Relaxed structures: I4/mmm VNi3(001) on Fm-3m ZrN(100)

4 cells of VNi3(001) on 5 of ZrN(100), with [010] along [01-3]; the film is strained by +3.9% and +3.9% in the plane and −4.2% along its normal. The learned potential PET-MAD placed the film on the substrate, for up to three pairs of terminations. DFT then relaxed up to 6 Å on each side of the interface, with the rest of the substrate held and the rest of the film rigid, and the same atoms of each slab alone.

The interface (30 N, 48 Ni, 16 V and 30 Zr atoms), relaxed in r2SCAN+rVV10:
124
Lattice="3.2387 6.4773 0 -6.4773 3.2387 0 0 0 40.32" pbc="T T F"
N -6.473 3.24 7.429
N -3.234 3.24 7.429
N 0.004 3.24 7.429
N -3.234 6.478 7.429
N 0.004 6.478 7.429
Zr -1.618 1.62 7.632
Zr -4.856 4.858 7.632
Zr -1.618 4.858 7.632
Zr 1.621 4.858 7.632
Zr -1.618 8.097 7.632
N -1.617 1.619 9.784
Zr -3.239 3.237 9.817
Zr -0.001 3.237 9.817
N -4.856 4.857 9.784
N -1.617 4.857 9.784
N 1.621 4.857 9.784
Zr -3.239 6.476 9.817
Zr 0 6.476 9.817
Zr 3.238 6.476 9.817
N -1.617 8.096 9.784
N 0 0 12.093
Zr -1.619 1.619 12.093
N -3.239 3.239 12.093
N 0 3.239 12.093
Zr -4.858 4.858 12.093
Zr -1.619 4.858 12.093
Zr 1.619 4.858 12.093
N -3.239 6.477 12.093
N 0 6.477 12.093
Zr -1.619 8.097 12.093
Zr 0 0 14.383
N -1.619 1.619 14.383
Zr -3.239 3.239 14.383
Zr 0 3.239 14.383
N -4.858 4.858 14.383
N -1.619 4.858 14.383
N 1.619 4.858 14.383
Zr -3.239 6.477 14.383
Zr 0 6.477 14.383
N -1.619 8.097 14.383
N 0 0.017 16.7
Zr -1.64 1.6 16.696
N -3.239 3.239 16.687
N 0 3.222 16.7
Zr -1.601 4.837 16.696
Zr -4.837 4.877 16.696
Zr 1.62 4.858 16.658
N -3.222 6.477 16.699
N -0.017 6.477 16.7
Zr -1.638 8.117 16.696
N 1.619 4.858 18.861
Zr -0.078 0.07 19.005
N -1.734 1.564 18.955
Zr -3.238 3.238 18.983
Zr 0.078 3.169 19.004
N -1.564 4.743 18.955
N -4.743 4.913 18.955
Zr -0.07 6.399 19.005
Zr -3.169 6.555 19.004
N -1.673 8.212 18.955
Ni 1.62 4.858 20.765
V -2.177 1.158 21.064
V -1.159 4.3 21.064
V -4.302 5.316 21.06
V -2.077 8.652 21.059
Ni -0.002 1.626 21.395
Ni -1.619 6.477 21.395
Ni -3.238 3.239 21.474
Ni 0.801 3.345 22.76
Ni 0.106 5.679 22.757
Ni 2.441 6.375 22.757
Ni -3.342 7.279 22.759
Ni -1.579 2.487 22.977
Ni -4.898 3.995 22.975
Ni -2.485 4.899 22.975
Ni -0.754 8.057 22.976
V 0 1.62 24.563
V -3.24 3.24 24.619
Ni -0.771 4.11 24.552
V 1.619 4.86 24.559
Ni -4.107 5.708 24.553
V -1.619 6.478 24.563
Ni 0.869 7.249 24.552
Ni -2.467 8.849 24.552
Ni -1.619 2.431 26.265
Ni 0.81 3.24 26.265
Ni -4.858 4.05 26.265
Ni -2.429 4.86 26.265
Ni 0 5.669 26.265
Ni 2.429 6.479 26.265
Ni -3.239 7.289 26.265
Ni -0.81 8.098 26.265
Ni 0 1.621 27.968
Ni -3.239 3.24 27.968
V -0.81 4.05 27.968
Ni 1.619 4.86 27.968
V -4.048 5.669 27.968
Ni -1.619 6.479 27.968
V 0.81 7.289 27.968
V -2.429 8.908 27.968
Ni -1.619 2.429 29.648
Ni 0.811 3.239 29.648
Ni -4.857 4.048 29.648
Ni -2.428 4.858 29.648
Ni 0 5.668 29.648
Ni 2.43 6.478 29.648
Ni -3.238 7.287 29.648
Ni -0.809 8.097 29.648
V 0.002 1.622 31.378
V -3.237 3.241 31.378
Ni -0.81 4.049 31.372
V 1.621 4.861 31.378
Ni -4.048 5.668 31.372
V -1.618 6.48 31.378
Ni 0.81 7.288 31.372
Ni -2.429 8.907 31.372
Ni -1.617 2.43 32.936
Ni 0.81 3.24 32.937
Ni -4.856 4.049 32.936
Ni -2.428 4.859 32.937
Ni 0.002 5.668 32.936
Ni 2.43 6.478 32.937
Ni -3.236 7.288 32.936
Ni -0.809 8.098 32.937

The strained slab of I4/mmm VNi3(001) alone (48 Ni and 16 V atoms), relaxed in r2SCAN+rVV10:
64
Lattice="3.2387 6.4773 0 -6.4773 3.2387 0 0 0 25.6" pbc="T T F"
V -0.807 4.05 6.938
V -4.046 5.67 6.938
V 0.812 7.289 6.938
V -2.427 8.908 6.938
Ni 0.002 1.62 6.952
Ni -3.237 3.24 6.952
Ni 1.621 4.859 6.952
Ni -1.618 6.478 6.952
Ni -1.618 2.428 8.585
Ni 0.81 3.239 8.585
Ni -4.856 4.047 8.585
Ni -2.429 4.858 8.585
Ni 0.002 5.666 8.585
Ni 2.429 6.477 8.585
Ni -3.237 7.286 8.585
Ni -0.81 8.097 8.585
V 0 1.62 10.321
V -3.239 3.24 10.321
Ni -0.809 4.05 10.294
V 1.619 4.859 10.321
Ni -4.048 5.669 10.294
V -1.619 6.478 10.321
Ni 0.81 7.288 10.294
Ni -2.428 8.908 10.294
Ni -1.618 2.429 11.991
Ni 0.811 3.238 11.991
Ni -4.857 4.048 11.991
Ni -2.428 4.857 11.991
Ni 0.001 5.667 11.991
Ni 2.43 6.477 11.991
Ni -3.238 7.287 11.991
Ni -0.809 8.096 11.991
Ni 0.001 1.619 13.694
Ni -3.238 3.238 13.694
V -0.809 4.048 13.694
Ni 1.62 4.857 13.694
V -4.047 5.667 13.694
Ni -1.619 6.477 13.694
V 0.81 7.286 13.694
V -2.428 8.906 13.694
Ni -1.618 2.427 15.374
Ni 0.811 3.237 15.374
Ni -4.857 4.046 15.374
Ni -2.427 4.856 15.374
Ni 0.001 5.666 15.374
Ni 2.431 6.475 15.374
Ni -3.237 7.285 15.374
Ni -0.808 8.095 15.374
V 0.002 1.62 17.104
V -3.236 3.239 17.104
Ni -0.809 4.047 17.098
V 1.622 4.858 17.104
Ni -4.048 5.666 17.098
V -1.617 6.478 17.104
Ni 0.81 7.286 17.098
Ni -2.428 8.905 17.098
Ni -1.616 2.428 18.662
Ni 0.811 3.238 18.663
Ni -4.855 4.047 18.662
Ni -2.427 4.857 18.663
Ni 0.003 5.666 18.662
Ni 2.431 6.476 18.663
Ni -3.235 7.285 18.662
Ni -0.808 8.096 18.663

The interface (30 N, 48 Ni, 16 V and 30 Zr atoms), relaxed in r2SCAN+rVV10:
124
Lattice="3.2387 6.4773 0 -6.4773 3.2387 0 0 0 40.32" pbc="T T F"
N -6.473 3.24 7.375
N -3.234 3.24 7.375
N 0.004 3.24 7.375
N -3.234 6.478 7.375
N 0.004 6.478 7.375
Zr -1.618 1.62 7.579
Zr -4.856 4.858 7.579
Zr -1.618 4.858 7.579
Zr 1.621 4.858 7.579
Zr -1.618 8.097 7.579
N -1.617 1.619 9.731
N -4.856 4.857 9.731
N -1.617 4.857 9.731
N 1.621 4.857 9.731
N -1.617 8.096 9.731
Zr -3.239 3.237 9.763
Zr -0.001 3.237 9.763
Zr -3.239 6.476 9.763
Zr 0 6.476 9.763
Zr 3.238 6.476 9.763
N 0 0 12.04
Zr -1.619 1.619 12.04
N -3.239 3.239 12.04
N 0 3.239 12.04
Zr -4.858 4.858 12.04
Zr -1.619 4.858 12.04
Zr 1.619 4.858 12.04
N -3.239 6.477 12.04
N 0 6.477 12.04
Zr -1.619 8.097 12.04
Zr 0 0 14.33
N -1.619 1.619 14.33
Zr -3.239 3.239 14.33
Zr 0 3.239 14.33
N -4.858 4.858 14.33
N -1.619 4.858 14.33
N 1.619 4.858 14.33
Zr -3.239 6.477 14.33
Zr 0 6.477 14.33
N -1.619 8.097 14.33
Zr -1.622 1.631 16.623
Zr -1.619 4.846 16.623
Zr -4.859 4.858 16.598
Zr 1.63 4.859 16.623
Zr -1.632 8.095 16.623
N -3.238 3.236 16.689
N -0.002 3.241 16.689
N -3.237 6.479 16.689
N -0.001 6.477 16.674
N 3.235 6.476 16.689
N -4.859 4.858 18.711
N -1.657 1.646 18.873
N -1.586 4.832 18.872
N 1.643 4.894 18.873
Zr -0.002 6.478 18.934
N -1.648 8.062 18.872
Zr -0.018 0.063 19.03
Zr -3.303 3.222 19.029
Zr 0.062 3.256 19.03
Zr -3.224 6.414 19.03
Ni -2.164 1.609 20.875
Ni -1.086 4.868 20.876
Ni 1.604 5.398 20.876
Ni -1.613 7.559 20.875
Ni 0.063 2.405 21.401
Ni -5.652 3.31 21.402
Ni -3.317 4.072 21.4
Ni -4.081 6.407 21.399
V -0.007 6.478 22.635
Ni -0.95 0.726 22.775
Ni -3.971 2.297 22.775
V -1.628 3.239 22.839
Ni 0.717 4.182 22.774
Ni -2.304 5.753 22.773
V -3.247 8.096 22.839
V -4.866 4.859 23.011
Ni -2.434 1.598 24.523
Ni -0.041 2.444 24.501
Ni -5.69 3.206 24.5
Ni -3.214 4.035 24.501
Ni -0.821 4.881 24.523
Ni 1.589 5.665 24.523
Ni -4.042 6.511 24.501
Ni -1.605 7.29 24.523
V -0.818 0.81 26.224
V -4.056 2.429 26.224
Ni -1.627 3.239 26.224
V 0.801 4.049 26.224
Ni -4.866 4.859 26.224
V -2.437 5.668 26.224
Ni -0.008 6.478 26.224
Ni -3.247 8.097 26.224
Ni -2.437 1.62 27.926
Ni -0.008 2.429 27.926
Ni -5.676 3.239 27.926
Ni -3.247 4.049 27.926
Ni -0.818 4.858 27.926
Ni 1.611 5.668 27.926
Ni -4.056 6.478 27.926
Ni -1.627 7.287 27.926
Ni -0.815 0.813 29.623
Ni -4.054 2.432 29.623
V -1.631 3.241 29.598
Ni 0.804 4.051 29.623
V -4.869 4.861 29.598
Ni -2.434 5.671 29.623
V -0.011 6.48 29.598
V -3.25 8.1 29.598
Ni -2.437 1.619 31.332
Ni -0.006 2.428 31.331
Ni -5.675 3.239 31.332
Ni -3.245 4.047 31.331
Ni -0.817 4.858 31.332
Ni 1.613 5.666 31.331
Ni -4.056 6.477 31.332
Ni -1.626 7.286 31.331
V -0.816 0.811 32.981
V -4.054 2.431 32.981
Ni -1.626 3.239 32.962
V 0.804 4.05 32.981
Ni -4.864 4.858 32.962
V -2.435 5.67 32.981
Ni -0.007 6.477 32.962
Ni -3.245 8.097 32.962

The strained slab of I4/mmm VNi3(001) alone (48 Ni and 16 V atoms), relaxed in r2SCAN+rVV10:
64
Lattice="3.2387 6.4773 0 -6.4773 3.2387 0 0 0 25.6" pbc="T T F"
Ni -2.443 1.621 6.934
Ni -0.014 2.431 6.933
Ni -5.682 3.24 6.933
Ni -3.253 4.05 6.933
Ni -0.824 4.859 6.933
Ni 1.605 5.669 6.933
Ni -4.062 6.479 6.934
Ni -1.633 7.289 6.933
Ni -0.824 0.811 8.473
Ni -4.062 2.431 8.473
V -1.634 3.241 8.504
Ni 0.795 4.05 8.473
V -4.873 4.859 8.504
Ni -2.443 5.67 8.473
V -0.015 6.479 8.504
V -3.253 8.099 8.504
Ni -2.443 1.621 10.222
Ni -0.014 2.431 10.223
Ni -5.682 3.24 10.223
Ni -3.253 4.05 10.223
Ni -0.824 4.86 10.223
Ni 1.605 5.67 10.222
Ni -4.062 6.479 10.222
Ni -1.633 7.289 10.223
V -0.824 0.812 11.906
V -4.062 2.431 11.906
Ni -1.633 3.241 11.906
V 0.795 4.05 11.906
Ni -4.872 4.86 11.906
V -2.443 5.67 11.906
Ni -0.014 6.479 11.906
Ni -3.253 8.099 11.906
Ni -2.443 1.621 13.608
Ni -0.014 2.431 13.608
Ni -5.682 3.241 13.608
Ni -3.253 4.05 13.608
Ni -0.824 4.86 13.608
Ni 1.605 5.67 13.608
Ni -4.062 6.479 13.608
Ni -1.633 7.289 13.608
Ni -0.821 0.814 15.305
Ni -4.06 2.433 15.305
V -1.637 3.243 15.28
Ni 0.798 4.053 15.305
V -4.875 4.862 15.28
Ni -2.441 5.672 15.305
V -0.018 6.482 15.28
V -3.256 8.101 15.28
Ni -2.443 1.621 17.014
Ni -0.012 2.429 17.013
Ni -5.681 3.24 17.014
Ni -3.251 4.049 17.013
Ni -0.823 4.86 17.014
Ni 1.607 5.668 17.013
Ni -4.062 6.479 17.014
Ni -1.632 7.287 17.013
Ni -1.632 3.24 18.644
Ni -4.871 4.859 18.644
Ni -0.013 6.479 18.644
Ni -3.251 8.098 18.644
V -0.822 0.813 18.663
V -4.06 2.432 18.663
V 0.798 4.052 18.663
V -2.441 5.671 18.663
